Relaxed structures: C2/c MgGeO3(110) on Cmc21 Rb2S3(110)

3 cells of MgGeO3(110) on 2 of Rb2S3(110), with [1-12] along [001]; the film is strained by +1.9% and −4.0% in the plane and +1.0% along its normal. The learned potential PET-MAD placed the film on the substrate, for up to three pairs of terminations. DFT then relaxed up to 6 Å on each side of the interface, with the rest of the substrate held and the rest of the film rigid, and the same atoms of each slab alone.

The interface (36 Ge, 36 Mg, 108 O, 24 Rb and 36 S atoms), relaxed in r2SCAN+rVV10:
240
Lattice="0 7.6384 0 -12.7751 0 0 0 0 51.2" pbc="T T F"
S -8.827 0.984 6.839
S -2.44 0.984 6.839
Rb -12.03 0.175 6.873
Rb -5.642 0.175 6.873
S -9.932 2.272 8.034
S -3.544 2.272 8.034
Rb -9.125 5.792 8.66
Rb -2.737 5.792 8.66
S -12.306 5.084 8.898
S -5.918 5.084 8.898
S -10.532 1.218 9.735
S -4.144 1.218 9.735
Rb -7.321 2.099 9.873
Rb -0.934 2.099 9.873
S -6.495 6.232 10.547
S -0.108 6.232 10.547
S -7.848 5.061 11.632
S -1.461 5.061 11.632
Rb -11.044 3.839 11.904
Rb -4.657 3.839 11.904
Rb -9.841 0.02 12.77
Rb -3.453 0.02 12.77
S -6.624 1.253 13.028
S -0.236 1.253 13.028
S -7.967 2.417 14.119
S -1.579 2.417 14.119
Rb -7.115 5.951 14.732
Rb -0.728 5.951 14.732
S -10.283 5.072 14.992
S -3.895 5.072 14.992
S -8.575 1.253 15.739
S -2.187 1.253 15.739
Rb -11.742 2.132 15.999
Rb -5.355 2.132 15.999
S -10.891 6.236 16.612
S -4.503 6.236 16.612
S -12.234 5.072 17.703
S -5.846 5.072 17.703
Rb -9.017 3.839 17.961
Rb -2.629 3.839 17.961
Rb -1.571 7.607 18.645
Rb -7.825 0.064 18.896
S -10.855 1.301 19.083
S -4.66 1.274 19.224
S -12.4 2.418 19.953
S -5.964 2.51 20.298
S -2.063 4.914 20.831
Rb -11.739 6.027 20.753
Rb -5.18 5.923 21.029
S -0.424 1.158 21.399
S -8.705 5.433 21.473
S -6.756 1.337 21.844
Rb -3.456 1.567 22.339
Rb -9.976 2.066 22.29
S -2.124 5.886 22.651
S -8.954 6.726 23.099
Rb -0.217 3.431 23.494
Rb -7.046 4.111 23.764
S -10.911 6.828 23.843
S -3.303 4.682 23.899
O -10.193 3.829 24.945
O -1.693 1.539 24.989
O -5.95 6.487 25.002
O -9.005 1.281 25.636
Mg -11.497 5.226 25.624
Mg -7.418 7.617 25.588
Mg -3.16 2.708 25.657
O -0.588 6.431 25.672
O -4.981 3.792 25.791
Ge -0.867 0.453 26.026
Ge -9.356 2.909 26.111
Ge -5.051 5.512 26.077
O -4.304 1.306 26.392
O -0.004 3.9 26.354
O -8.58 6.319 26.404
O -12.041 1.116 26.6
O -7.765 3.592 26.662
O -3.509 6.168 26.735
Mg -10.128 7.601 26.696
Mg -1.591 5.126 26.776
Mg -5.853 2.478 26.944
O -6.858 0.849 27.327
Ge -12.116 2.717 27.424
O -2.579 3.5 27.36
O -11.089 6.012 27.372
Ge -3.581 0.172 27.466
Ge -7.816 5.221 27.476
O -1.81 0.491 27.629
O -10.33 2.979 27.654
O -6.056 5.554 27.665
O -9.379 0.45 28.643
O -5.086 3.01 28.71
O -0.852 5.56 28.669
Ge -7.633 0.767 28.849
Ge -3.341 3.362 28.88
Ge -11.882 5.892 28.87
O -4.335 0.086 28.999
O -0.067 2.621 28.967
O -8.571 5.124 29.004
O -7.672 2.439 29.509
O -11.953 7.549 29.547
Mg -1.044 1.037 29.604
Mg -9.571 3.568 29.626
O -3.427 5.011 29.568
Mg -5.307 6.125 29.612
Ge -10.381 0.529 30.141
O -2.709 2.266 30.063
O -11.241 4.808 30.063
O -6.988 7.349 30.061
Ge -6.13 3.083 30.17
Ge -1.859 5.638 30.16
O -10.568 2.157 30.587
O -6.31 4.712 30.602
O -2.045 7.268 30.588
Mg -3.763 0.706 30.839
Mg -12.28 3.252 30.839
Mg -8.022 5.798 30.839
O -5.466 1.926 31.268
O -1.208 4.472 31.268
O -9.725 7.018 31.268
O -0.55 1.707 31.593
O -9.067 4.253 31.593
O -4.808 6.799 31.593
Mg -6.513 0.382 32.022
Mg -2.254 2.928 32.022
Mg -10.771 5.474 32.022
O -8.217 1.473 32.301
O -3.959 4.019 32.301
O -12.476 6.566 32.301
Ge -12.687 0.56 32.735
Ge -8.429 3.106 32.735
Ge -4.17 5.652 32.735
O -3.282 1.369 32.778
O -11.799 3.915 32.778
O -7.54 6.461 32.778
Mg -9.231 0.035 33.206
Mg -4.973 2.581 33.206
Mg -0.715 5.127 33.206
O -11.111 1.177 33.326
O -6.853 3.723 33.326
O -2.595 6.269 33.326
O -5.904 0.961 33.859
O -1.645 3.507 33.859
O -10.162 6.053 33.859
Ge -2.665 0.297 34.003
Ge -11.182 2.843 34.003
Ge -6.924 5.389 34.003
O -0.919 0.641 34.234
O -9.436 3.188 34.234
O -5.178 5.734 34.234
O -8.428 0.553 35.142
O -4.17 3.099 35.142
O -12.687 5.645 35.142
Ge -6.683 0.897 35.373
Ge -2.424 3.443 35.373
Ge -10.941 5.989 35.373
O -3.446 0.234 35.516
O -11.963 2.78 35.516
O -7.704 5.326 35.516
O -11.011 0.017 36.049
O -6.752 2.563 36.049
O -2.494 5.11 36.049
Mg -0.117 1.159 36.171
Mg -8.633 3.705 36.171
Mg -4.375 6.251 36.171
Ge -9.436 0.634 36.641
O -1.809 2.371 36.599
Ge -5.178 3.18 36.641
O -10.326 4.917 36.599
Ge -0.919 5.726 36.641
O -6.067 7.463 36.599
O -9.649 2.267 37.073
O -5.391 4.813 37.073
O -1.133 7.359 37.073
Mg -2.838 0.811 37.354
Mg -11.355 3.357 37.354
Mg -7.097 5.904 37.354
O -4.541 2.031 37.783
O -0.283 4.578 37.783
O -8.8 7.124 37.783
O -12.4 1.812 38.108
O -8.142 4.359 38.108
O -3.883 6.905 38.108
Mg -5.588 0.488 38.537
Mg -1.329 3.034 38.537
Mg -9.846 5.58 38.537
O -7.292 1.579 38.816
O -3.034 4.125 38.816
O -11.55 6.671 38.816
Ge -11.741 0.663 39.221
Ge -7.482 3.209 39.221
Ge -3.224 5.755 39.221
O -2.374 1.481 39.319
O -10.891 4.027 39.319
O -6.632 6.573 39.319
Mg -8.298 0.172 39.785
O -10.181 1.295 39.825
Mg -4.039 2.718 39.785
O -5.923 3.841 39.825
Mg -12.556 5.265 39.785
O -1.664 6.387 39.825
O -5.025 1.145 40.397
O -0.767 3.691 40.397
O -9.284 6.237 40.397
Ge -1.741 0.4 40.515
Ge -10.258 2.946 40.515
Ge -5.999 5.492 40.515
O -12.769 0.737 40.691
O -8.511 3.283 40.691
O -4.253 5.83 40.691
O -7.536 0.775 41.755
O -3.278 3.321 41.755
O -11.795 5.867 41.755
Ge -5.757 1.054 41.943
Ge -1.498 3.6 41.943
Ge -10.015 6.146 41.943
O -2.504 0.249 42.031
O -11.021 2.795 42.031
O -6.762 5.341 42.031
Mg -12.022 1.151 42.529
Mg -7.764 3.697 42.529
Mg -3.505 6.243 42.529
O -10.096 0.124 42.746
O -5.838 2.67 42.746
O -1.579 5.216 42.746
O -0.763 2.422 42.953
O -9.28 4.968 42.953
O -5.021 7.514 42.953
Ge -8.496 0.76 43.351
Ge -4.238 3.306 43.351
Ge -12.755 5.852 43.351
Mg -1.946 1.123 43.709
O -8.8 2.43 43.739
Mg -10.463 3.669 43.709
O -4.542 4.976 43.739
Mg -6.204 6.215 43.709
O -0.283 7.522 43.739
O -3.409 2.218 44.345
O -11.925 4.764 44.345
O -7.667 7.311 44.345

The strained slab of C2/c MgGeO3(110) alone (36 Ge, 36 Mg and 108 O atoms), relaxed in r2SCAN+rVV10:
180
Lattice="0 7.6384 0 -12.7751 0 0 0 0 33.6" pbc="T T F"
O -1.686 1.528 7.132
O -10.203 4.074 7.132
O -5.945 6.62 7.132
O -9.071 1.325 7.745
O -4.813 3.871 7.745
O -0.555 6.418 7.745
Mg -7.405 0.082 7.772
Mg -3.146 2.628 7.772
Mg -11.663 5.174 7.772
Ge -0.851 0.45 8.136
Ge -9.368 2.996 8.136
Ge -5.109 5.542 8.136
O -4.328 1.333 8.541
O -0.07 3.88 8.541
O -8.586 6.426 8.541
O -12.025 1.087 8.735
O -7.767 3.634 8.735
O -3.508 6.179 8.735
Mg -10.1 0.059 8.967
Mg -5.841 2.605 8.967
Mg -1.583 5.151 8.967
Ge -3.587 0.154 9.547
O -6.849 0.962 9.454
Ge -12.103 2.7 9.547
O -2.591 3.508 9.454
Ge -7.845 5.246 9.547
O -11.108 6.054 9.454
O -1.805 0.431 9.736
O -10.322 2.977 9.736
O -6.064 5.523 9.736
O -9.353 0.483 10.802
O -5.094 3.029 10.802
O -0.836 5.575 10.802
Ge -7.603 0.812 10.977
Ge -3.345 3.358 10.978
Ge -11.862 5.904 10.977
O -4.313 0.05 11.092
O -0.055 2.596 11.092
O -8.572 5.142 11.092
Mg -1.045 1.028 11.715
O -7.673 2.466 11.66
Mg -9.562 3.574 11.715
O -3.414 5.013 11.66
Mg -5.303 6.12 11.715
O -11.931 7.559 11.66
O -2.713 2.262 12.16
O -11.229 4.808 12.16
O -6.971 7.354 12.16
Ge -10.375 0.55 12.282
Ge -6.117 3.097 12.282
Ge -1.858 5.643 12.281
O -10.558 2.178 12.714
O -6.3 4.724 12.714
O -2.042 7.27 12.714
Mg -3.758 0.705 12.946
Mg -12.275 3.251 12.946
Mg -8.017 5.797 12.946
O -5.461 1.925 13.374
O -1.203 4.471 13.374
O -9.72 7.017 13.374
O -0.545 1.706 13.699
O -9.062 4.252 13.699
O -4.803 6.798 13.699
Mg -6.508 0.381 14.129
Mg -2.249 2.928 14.129
Mg -10.766 5.474 14.129
O -8.212 1.472 14.408
O -3.954 4.019 14.408
O -12.471 6.565 14.408
Ge -12.682 0.559 14.842
Ge -8.424 3.105 14.842
Ge -4.165 5.652 14.842
O -3.277 1.368 14.885
O -11.794 3.914 14.885
O -7.536 6.46 14.885
Mg -9.226 0.034 15.313
Mg -4.968 2.58 15.313
Mg -0.71 5.126 15.313
O -11.107 1.176 15.432
O -6.848 3.723 15.432
O -2.59 6.269 15.432
O -5.899 0.96 15.966
O -1.64 3.506 15.966
O -10.157 6.053 15.966
Ge -2.66 0.296 16.11
Ge -11.177 2.842 16.11
Ge -6.919 5.389 16.11
O -0.915 0.641 16.34
O -9.431 3.187 16.34
O -5.173 5.733 16.34
O -8.423 0.552 17.249
O -4.165 3.098 17.249
O -12.682 5.644 17.249
Ge -6.678 0.896 17.48
Ge -2.419 3.442 17.48
Ge -10.936 5.988 17.48
O -3.441 0.233 17.622
O -11.958 2.779 17.622
O -7.699 5.325 17.622
O -11.006 0.017 18.156
O -6.747 2.563 18.156
O -2.489 5.109 18.156
Mg -0.112 1.158 18.278
Mg -8.629 3.704 18.278
Mg -4.37 6.25 18.278
Ge -9.431 0.633 18.747
O -1.804 2.37 18.706
Ge -5.173 3.179 18.747
O -10.321 4.916 18.706
Ge -0.915 5.726 18.747
O -6.062 7.462 18.706
O -9.644 2.266 19.18
O -5.386 4.812 19.18
O -1.128 7.359 19.18
Mg -2.833 0.81 19.461
Mg -11.35 3.357 19.461
Mg -7.092 5.903 19.461
O -4.536 2.031 19.889
O -0.278 4.577 19.889
O -8.795 7.123 19.889
O -12.395 1.812 20.214
O -8.137 4.358 20.214
O -3.879 6.904 20.214
Mg -5.583 0.487 20.644
Mg -1.325 3.033 20.644
Mg -9.841 5.579 20.644
O -7.287 1.578 20.923
O -3.029 4.124 20.923
O -11.546 6.67 20.923
Ge -11.736 0.662 21.328
Ge -7.478 3.208 21.328
Ge -3.219 5.754 21.328
O -2.369 1.48 21.425
O -10.886 4.026 21.425
O -6.627 6.572 21.425
Mg -8.293 0.171 21.891
O -10.176 1.294 21.931
Mg -4.035 2.717 21.891
O -5.918 3.84 21.931
Mg -12.551 5.264 21.891
O -1.659 6.386 21.931
O -5.02 1.144 22.504
O -0.762 3.691 22.504
O -9.279 6.237 22.504
Ge -1.736 0.399 22.621
Ge -10.253 2.945 22.621
Ge -5.994 5.491 22.621
O -12.765 0.736 22.797
O -8.506 3.283 22.797
O -4.248 5.829 22.797
O -7.531 0.774 23.862
O -3.273 3.32 23.862
O -11.79 5.866 23.862
Ge -5.752 1.053 24.05
Ge -1.493 3.599 24.05
Ge -10.01 6.145 24.05
O -2.499 0.248 24.138
O -11.016 2.794 24.138
O -6.757 5.34 24.138
Mg -12.017 1.15 24.636
Mg -7.759 3.696 24.636
Mg -3.5 6.242 24.636
O -10.091 0.123 24.853
O -5.833 2.669 24.853
O -1.575 5.215 24.853
O -0.758 2.421 25.059
O -9.275 4.967 25.059
O -5.017 7.513 25.059
Ge -8.492 0.759 25.458
Ge -4.233 3.305 25.458
Ge -12.75 5.851 25.458
Mg -1.941 1.122 25.816
O -8.795 2.429 25.846
Mg -10.458 3.668 25.816
O -4.537 4.975 25.846
Mg -6.199 6.215 25.816
O -0.279 7.521 25.846
O -3.404 2.217 26.451
O -11.92 4.763 26.451
O -7.662 7.31 26.451
